Relaxed structures from a DFT study of the aqueous cleavage of the Si-C bond of Si(OH)3-C2H5 (a cluster model of a low-k film, as made or after a plasma) by F⁻; 3 further explicit waters

They can include metastable forms and fragments. Learned potentials proposed many of the starting structures.

The reactants' complex (2 C, 1 F, 14 H, 6 O and 1 Si atoms, charge -1, singlet), relaxed in B3LYP-D4 in a continuum of water:
24
pbc="F F F"
C -3.106 -0.139 -2.065
C -2.248 0.978 -1.45
Si -0.824 0.398 -0.42
O 0 1.707 0.143
O 0.15 -0.549 -1.362
O -1.398 -0.495 0.85
F 1.728 1.263 2.001
O 3.668 0.469 0.475
O 0.769 -1.078 2.434
O 2.12 -1.799 0.068
H -3.937 0.272 -2.661
H -2.511 -0.785 -2.73
H -3.546 -0.785 -1.288
H -1.842 1.629 -2.246
H -2.871 1.635 -0.818
H 0.677 1.569 0.87
H 0.878 -1.041 -0.9
H -0.726 -0.788 1.511
H 2.949 0.839 1.064
H 3.678 1.044 -0.305
H 0.769 -1.348 3.364
H 2.765 -1.053 0.128
H 1.178 -0.163 2.396
H 1.68 -1.777 0.944

The products' complex (2 C, 1 F, 14 H, 6 O and 1 Si atoms, charge -1, singlet), relaxed in B3LYP-D4 in a continuum of water:
24
pbc="F F F"
C 1.205 -1.308 1.818
C 0.168 -0.194 1.955
Si -0.901 -0.873 -1.8
O -1.595 -1.99 -0.79
O 0.712 -1.152 -1.905
O -1.322 0.621 -1.529
F -1.464 -1.426 -3.228
O -3.019 1.138 0.447
O 0.366 2.529 -0.982
O 2.4 0.746 -0.954
H 2.227 -0.9 1.746
H 1.027 -1.913 0.914
H 1.183 -1.99 2.684
H 0.337 0.407 2.864
H -0.855 -0.602 2.017
H -1.492 -1.836 0.16
H 1.335 -0.469 -1.544
H 0.198 0.491 1.094
H -2.573 0.818 1.245
H -2.38 0.926 -0.295
H 0.395 3.128 -1.743
H -0.304 1.811 -1.229
H 2.617 0.555 -0.029
H 1.736 1.485 -0.916

An intermediate (2 C, 1 F, 14 H, 6 O and 1 Si atoms, charge -1, singlet), relaxed in B3LYP-D4 in a continuum of water:
24
pbc="F F F"
C -1.981 -2.422 0.592
C -1.127 -2.089 -0.644
Si 0.227 -0.828 -0.276
O -0.772 0.609 -0.554
O 1.276 -0.377 -1.539
O 0.474 -0.248 1.306
F 1.392 -2.142 0.129
O 2.59 2.055 -1.031
O 1.477 2.32 1.568
O -0.932 3.105 0.391
H -2.779 -3.147 0.359
H -2.466 -1.521 1.002
H -1.37 -2.856 1.4
H -0.677 -3.013 -1.042
H -1.781 -1.692 -1.441
H -1.168 0.615 -1.436
H 1.993 -1.019 -1.654
H 1.043 -0.846 1.812
H 2.132 1.219 -1.271
H 2.283 2.223 -0.113
H 0.679 2.799 1.25
H 1.173 1.382 1.545
H -0.802 3.692 -0.369
H -0.882 2.18 0.014

A reactant or product on its own (2 C, 8 H, 3 O and 1 Si atoms, singlet), relaxed in B3LYP-D4 in a continuum of water:
14
pbc="F F F"
C 0.64 1.72 -0.359
C -0.434 0.664 -0.672
Si -0.291 -0.899 0.307
O -0.434 -0.674 1.936
O 1.17 -1.565 -0.078
O -1.525 -1.962 0.047
H 0.486 2.636 -0.952
H 0.624 2.011 0.705
H 1.652 1.346 -0.582
H -1.442 1.075 -0.488
H -0.408 0.397 -1.744
H 0.178 -0.059 2.366
H 1.438 -2.386 0.362
H -1.655 -2.305 -0.849

A reactant or product on its own (2 C and 6 H atoms, singlet), relaxed in B3LYP-D4 in a continuum of water:
8
pbc="F F F"
C 0.409 -0.197 0.614
C -0.409 0.197 -0.614
H 0.49 0.638 1.33
H 1.434 -0.495 0.338
H -0.048 -1.046 1.149
H -0.494 -0.64 -1.328
H 0.051 1.043 -1.151
H -1.433 0.499 -0.337
